Relaxed structures: amorphous Al44La36Si20 oxide

A learned potential made each cell by melting and quenching, and set its density. DFT then relaxed only the atoms.

A cell of the glass (Al13La11O48Si6), relaxed in r2SCAN:
78
Lattice="10.3486 0 0 0 10.3486 0 0 0 10.3486" pbc="T T T"
La 3.447 0.381 0.007
Si 0.429 9.616 0.537
O 3.096 2.928 0.637
O 0.057 5.737 0.564
O 1.952 9.035 0.75
O 5.62 0.805 1.043
O 5.746 4.684 1.094
La 7.248 2.666 1.172
O 7.492 8.968 1.258
O 3.641 6.608 1.664
La 6.119 7.211 1.838
O 10.153 10.175 1.941
Al 10.004 5.929 2.285
Al 8.5 9.749 2.439
O 3.229 0.253 2.532
La 3.926 4.28 2.593
O 8.266 5.998 2.644
Al 4.988 0.504 2.738
O 7.797 0.933 2.865
O 0.43 7.309 3.064
O 0.488 4.624 3.157
O 5.1 2.155 3.448
La 2.728 8.145 3.423
O 7.627 3.46 3.452
O 5.452 9.301 3.517
La 1.405 1.149 3.778
O 5.83 5.818 3.928
O 8.503 8.84 3.945
Al 7.493 5.119 3.971
Al 7.946 1.957 4.24
O 2.388 3.23 4.189
O 2.759 5.709 4.273
Si 1.52 4.604 4.407
Al 10.079 8.205 4.448
O 1.035 9.4 4.47
O 9.494 1.75 5.057
Al 5.138 2.239 5.228
La 6.792 9.326 5.52
O 6.804 1.536 5.556
O 8.205 4.982 5.608
O 3.911 1.191 5.807
O 0.814 4.695 5.84
O 9.76 7.23 5.881
O 3.18 8.052 5.869
La 4.556 5.979 6.038
O 5.381 3.76 6.086
Al 9.741 5.547 6.313
O 1.177 1.099 6.434
Si 9.91 1.004 6.471
O 9.185 9.919 6.582
O 6.085 7.563 6.821
Al 2.795 1.108 7.103
La 7.48 3.428 7.219
Si 2.813 8.366 7.415
O 9.36 1.903 7.732
O 3.086 9.913 7.917
O 1.402 7.866 8.035
O 9.423 5.32 8.08
La 9.242 8.089 8.144
O 3.89 7.427 8.27
O 3.075 2.224 8.477
Al 5.649 7.928 8.636
O 7.103 9.044 8.685
O 6.448 3.703 9.212
O 1.531 4.335 9.216
O 4.017 4.721 9.299
Al 9.462 1.555 9.477
Si 2.882 3.495 9.482
O 6.092 6.399 9.533
Al 10.161 4.611 9.58
Si 5.574 4.901 9.834
O 0.532 0.583 9.891
O 7.946 0.894 10.051
O 9.325 3.177 10.143
La 2.175 6.82 10.132
O 5.118 8.965 10.109
O 9.968 8.415 10.235
Al 6.737 9.899 10.284

A cell of the glass (Al13La11O48Si6), relaxed in r2SCAN:
78
Lattice="10.3486 0 0 0 10.3486 0 0 0 10.3486" pbc="T T T"
O 3.84 10.258 0.197
Al 9.64 6.254 0.295
O 10.334 0.59 0.496
O 0.37 3.208 0.671
O 0.99 5.997 0.669
O 5.549 2.33 0.848
O 6.316 7.004 0.834
La 8.525 9.482 0.923
Al 1.945 3.847 1.075
Al 4.191 1.269 1.245
O 6.845 4.464 1.528
O 8.308 1.875 1.709
Al 10.057 1.913 1.657
O 2.802 2.336 1.685
O 8.743 6.368 1.8
Si 7.152 6.039 1.871
Al 6.836 2.726 2.013
O 10.233 8.788 2.672
O 4.591 0.441 2.791
O 1.903 4.401 2.825
La 5.173 8.461 2.894
O 7.585 8.985 3.033
O 3.397 6.907 3.144
O 0.479 1.698 3.257
O 6.441 6.294 3.319
La 0.981 6.771 3.352
Al 1.923 2.737 3.495
La 4.334 4.925 3.583
O 6.177 2.657 3.653
Si 9.041 8.925 3.809
Al 4.862 1.567 4.066
O 3.473 2.598 4.349
O 9.182 7.551 4.65
O 9.173 10.266 4.664
Al 0.018 1.135 5.03
O 8.915 4.206 4.965
O 5.451 8.362 5.171
O 1.088 2.941 5.273
O 0.768 5.523 5.425
O 1.481 0.2 5.607
O 5.638 4.916 5.558
La 7.273 6.72 5.626
O 5.114 0.934 5.675
Si 10.332 4.107 5.718
O 1.962 7.795 5.743
La 7.313 2.757 5.98
O 3.249 5.208 6.232
Al 5.029 9.624 6.28
O 9.412 1.859 6.367
Si 1.879 9.233 6.481
Al 1.871 6.227 6.608
La 2.975 2.048 6.796
Si 4.711 5.007 6.911
O 3.387 9.605 7.068
O 10.21 4.215 7.37
O 7.479 4.626 7.412
O 8.913 7.027 7.463
O 4.747 3.519 7.605
O 6.109 9.508 7.623
O 0.86 8.996 7.737
Al 8.963 5.34 7.969
O 5.173 6.126 7.987
Al 9.597 8.437 8.247
O 1.657 6.159 8.346
O 1.662 1.415 8.481
O 7.243 1.935 8.457
O 8.788 9.975 8.534
Al 7.115 0.184 8.63
La 9.853 2.097 8.74
La 6.289 3.963 9.423
La 5.13 8.176 9.433
O 8.795 5.095 9.666
Si 2.206 6.133 9.879
O 9.775 7.878 9.925
La 1.77 9.81 9.92
O 2.969 7.543 10.125
O 6.591 9.842 10.165
O 3.009 4.758 10.302

A cell of the glass (Al13La11O48Si6), relaxed in r2SCAN:
78
Lattice="10.3486 0 0 0 10.3486 0 0 0 10.3486" pbc="T T T"
O 3.047 6.585 0.025
Al 0.269 2.88 0.139
O 9.065 2.107 0.158
O 1.049 8.357 0.304
Al 5.124 1.183 0.408
O 6.193 10.132 0.613
O 7.289 5.592 0.879
Si 2.173 7.474 1.091
Al 6.272 8.434 1.124
La 9.294 6.743 1.168
O 6.515 2.256 1.462
O 1.232 3.011 1.629
O 4.053 1.928 1.671
O 4.669 4.468 1.743
La 8.211 0.672 1.806
O 7.87 8.531 1.913
Al 5.984 5.589 2.039
O 3.14 8.414 1.967
La 2.455 0.338 2.104
O 1.28 6.616 2.201
O 5.469 7.268 2.254
Al 5.314 2.958 2.593
O 9.239 3.883 2.722
O 10.338 0.171 2.917
Al 0.577 3.549 3.167
O 6.544 4.377 3.281
O 8.334 6.203 3.467
Al 4.346 7.952 3.499
O 4.419 9.783 3.501
Si 8.137 4.608 3.671
O 6.963 0.086 3.881
Al 1.47 6.492 4.025
O 5.168 2.006 4.123
O 1.41 4.729 4.199
Si 5.441 0.412 4.328
Si 0.406 0.624 4.419
O 0.628 2.25 4.391
La 7.816 8.272 4.422
O 2.98 7.304 4.466
O 1.865 0.016 4.737
O 5.609 7.579 4.852
O 0.225 7.197 5.077
O 8.265 4.066 5.158
O 9.587 0.191 5.492
O 5.095 0.062 5.895
La 2.063 3.375 6.24
O 4.273 3.95 6.187
La 3.153 9.051 6.292
La 5.562 5.771 6.524
Al 9.827 6.764 6.577
O 8.154 7.344 6.681
Al 8.766 3.731 6.752
Si 9.154 0.738 7.008
La 5.488 2.123 7.047
O 9.704 2.27 7.113
O 9.951 5.017 7.069
O 7.542 0.679 7.19
O 3.107 1.436 7.564
O 7.241 3.85 7.592
O 4.367 7.506 7.653
O 0.522 7.128 8.039
O 9.652 9.949 8.049
O 2.106 4.548 8.215
La 7.355 8.864 8.384
O 1.815 9.673 8.398
Al 0.626 5.366 8.517
Si 2.468 0.744 8.911
O 5.028 5.201 9.014
Al 0.315 8.706 8.984
Al 4.489 6.85 9.295
O 5.329 2.34 9.418
O 1.471 1.848 9.613
O 9.015 8.135 9.662
O 10.264 4.617 9.945
O 5.851 7.764 9.917
La 7.307 3.672 9.965
O 3.578 0.361 10.054
La 3.431 3.908 10.163

A cell of the glass (Al14La10O48Si6), relaxed in r2SCAN:
78
Lattice="10.2935 0 0 0 10.2935 0 0 0 10.2935" pbc="T T T"
La 8.72 1.36 0.289
La 4.477 5.967 0.587
O 6.631 2.768 0.696
O 9.215 3.7 0.815
Si 0.15 4.788 0.798
O 7.149 5.771 0.771
La 0.804 8.316 0.856
O 5.598 7.949 1.097
Al 2.139 2.471 1.25
O 3.939 2.55 1.217
Al 7.503 4.15 1.247
O 2.399 6.994 1.515
O 1.474 4.19 1.635
O 10.072 6.125 1.625
O 0.727 1.289 1.684
O 4.774 0.195 2.142
O 9.051 8.802 2.126
Al 5.129 8.885 2.49
O 8.135 0.911 2.606
Al 4.365 1.705 2.74
Al 2.204 5.7 2.678
O 3.812 5.097 2.863
O 7.497 4.271 3.008
La 7.999 6.618 2.969
O 2.62 1.827 3.12
Si 1.278 0.894 3.204
O 1.544 9.572 3.166
Si 8.231 9.713 3.223
O 6.756 8.958 3.32
O 4.124 8.272 3.855
O 5.334 2.271 4.137
O 1.635 6.659 4.116
Al 2.393 8.368 4.222
O 0.421 1.525 4.431
La 7.833 2.47 4.384
O 8.629 9.703 4.803
La 4.914 4.895 4.887
O 9.226 6.067 4.984
O 6.582 6.668 4.975
Al 0.633 5.886 5.426
O 1.254 4.258 5.579
La 6.098 8.856 5.665
O 4.031 0.281 5.79
Al 4.835 1.782 5.812
Al 0.607 2.654 5.794
O 1.815 8.926 5.811
O 7.085 4.353 6.078
O 9.227 2.803 6.249
Al 7.852 6.095 6.178
O 4.137 3.221 6.399
O 6.445 1.209 6.503
O 3.838 5.982 6.629
La 9.902 9.015 6.933
Al 3.049 9.635 6.851
O 0.63 6.68 7.005
O 7.91 7.774 6.977
O 1.391 2.051 7.245
Al 8.158 3.693 7.313
O 4.285 8.474 7.31
O 8.654 5.316 7.798
La 2.727 4.209 7.931
Si 4.159 6.955 7.886
Si 6.659 1.227 8.152
O 2.291 10.157 8.331
Al 10.066 6.174 8.433
O 7.678 2.489 8.48
Si 1.387 1.173 8.627
O 5.611 6.673 8.564
O 7.411 10.208 8.765
O 5.25 1.457 8.885
O 10.229 0.518 8.974
O 3.054 6.645 9.016
O 9.715 7.705 9.249
O 4.419 4.106 9.445
O 0.573 5.07 9.548
La 7.233 7.81 9.547
O 1.893 2.236 9.758
Al 5.069 2.655 10.147

A cell of the glass (Al13La11O48Si6), relaxed in r2SCAN:
78
Lattice="10.3486 0 0 0 10.3486 0 0 0 10.3486" pbc="T T T"
O 4.315 5.71 0.142
La 6.972 4.588 0.315
O 0.945 8.972 0.325
La 8.496 1.04 0.393
Si 1.248 0.183 0.647
O 4.183 8.3 0.84
O 2.578 3.916 1.063
O 2.751 0.231 1.2
La 4.149 2.169 1.264
O 8.148 8.851 1.379
O 9.741 6.025 1.46
O 0.14 0.523 1.806
O 8.173 3.089 1.759
Al 3.7 9.269 2.229
O 6.709 5.781 2.342
La 0.018 8.294 2.629
O 7.475 0.625 2.813
O 4.518 0.303 2.943
Al 7.236 9.218 2.873
O 5.6 2.912 2.955
Al 7.254 2.344 3.101
O 5.743 8.229 3.084
La 2.336 4.859 3.281
O 2.471 8.63 3.347
O 2.895 2.574 3.405
Si 5.856 6.63 3.425
La 8.855 5.158 3.551
La 0.609 1.679 3.879
O 4.421 6 3.866
O 0.637 6.479 4.007
O 8.274 8.328 3.995
O 0.332 3.85 4.051
Al 3.751 1.247 4.195
O 7.767 3.259 4.561
O 6.655 6.388 4.884
O 0.323 9.444 4.911
O 2.347 0.558 4.979
Al 2.214 9.136 5.077
La 5.499 3.781 5.242
O 4.684 1.645 5.615
Al 7.867 7.677 5.627
O 9.604 1.357 5.839
O 3.15 4.477 5.849
Al 0.52 6.516 5.765
O 9.122 6.477 5.957
O 3.919 9.206 5.984
O 1.818 7.678 6.222
Si 9.936 10.171 6.188
La 4.5 7.091 6.353
O 8.592 9.329 6.534
Al 4.352 0.389 6.829
O 6.546 8.096 6.835
O 0.846 5.168 6.883
La 9.096 3.467 7.031
Si 2.13 4.161 7.083
O 1.344 2.71 7.226
O 6.607 3.536 7.32
O 0.628 10.135 7.458
O 6.004 0.541 7.586
Al 7.175 9.553 7.607
O 3.198 0.6 8.107
Al 1.585 1.189 8.088
Al 6.575 2.103 8.343
O 2.956 4.396 8.446
O 8.33 1.915 8.563
O 3.988 7.537 8.676
La 1.639 8.156 8.656
O 7.693 9.582 9.247
O 9.136 4.687 9.535
O 9.331 7.295 9.548
O 0.945 1.18 9.757
O 1.257 6.019 9.898
O 6.052 2.429 10.011
O 6.395 7.147 10.013
Al 2.735 4.979 10.058
Si 4.748 7.244 10.119
Si 9.963 5.924 10.191
Al 7.882 8.122 10.153

A cell of the glass (Al13La11O48Si6), relaxed in r2SCAN:
78
Lattice="10.3486 0 0 0 10.3486 0 0 0 10.3486" pbc="T T T"
O 6.626 0.122 0.088
O 7.524 2.426 0.108
O 3.068 7.184 0.126
Al 6.295 8.746 0.268
O 4.918 1.983 0.703
La 1.06 0.913 0.811
O 5.447 5.494 0.773
Si 6.444 1.531 0.911
Al 3.235 8.749 0.879
O 9.241 0.233 0.95
Al 8.791 3.276 0.956
La 8.744 6.822 1.173
O 4.885 8.656 1.444
O 7.822 4.535 1.664
O 1.727 4.987 1.761
O 7.248 8.463 1.8
O 1.912 9.145 1.974
O 10.024 2.716 2.123
Si 6.296 5.011 2.081
O 6.868 1.543 2.522
Al 5.75 7.822 2.834
O 9.788 7.823 2.845
O 6.72 6.317 2.909
O 5.484 3.89 2.97
La 8.541 10 3.158
Al 1.025 8.342 3.278
O 1.718 1.698 3.438
La 3.014 4.846 3.466
O 4.296 6.968 3.496
Si 0.312 2.64 3.681
Al 6.203 2.538 3.916
O 6.121 8.972 4.139
O 1.825 7.126 4.311
O 0.768 4.028 4.403
O 0.54 9.665 4.365
Al 1.996 0.334 4.607
O 9.657 1.74 4.555
O 5.35 1.248 4.823
Al 3.459 7.776 4.762
O 3.271 9.5 4.846
Si 6.048 10.169 5.195
O 6.894 3.307 5.339
O 7.646 0.161 5.426
O 8.374 6.047 5.849
La 0.219 6.185 5.873
O 3.336 4.554 5.986
O 1.904 0.843 6.315
Al 7.382 4.699 6.263
O 3.995 7.325 6.383
La 9.818 0.357 6.576
O 5.619 9.722 6.709
O 6.036 5.548 7.013
Al 4.278 5.672 6.966
La 2.328 2.897 7.306
O 9.441 8.106 7.281
La 7.082 7.773 7.372
La 6.525 1.813 7.452
La 3.379 9.417 7.531
O 8.204 3.811 7.636
O 0.467 4.692 7.715
O 1.558 7.949 7.723
O 10.342 2.219 7.951
O 8.071 0.421 8.19
O 4.293 1.547 8.155
Si 9.679 3.647 8.304
Si 0.17 8.177 8.542
O 3.815 5.37 8.657
O 0.019 9.709 9.123
O 5.454 7.804 9.259
O 10.348 7.054 9.703
O 7.889 8.376 9.673
Al 8.558 10.054 9.735
Al 3.785 1.512 9.841
O 2.311 2.482 9.81
O 9.702 3.938 9.93
Al 4.556 6.414 9.9
La 1.658 5.305 9.992
O 3.152 10.175 10.097
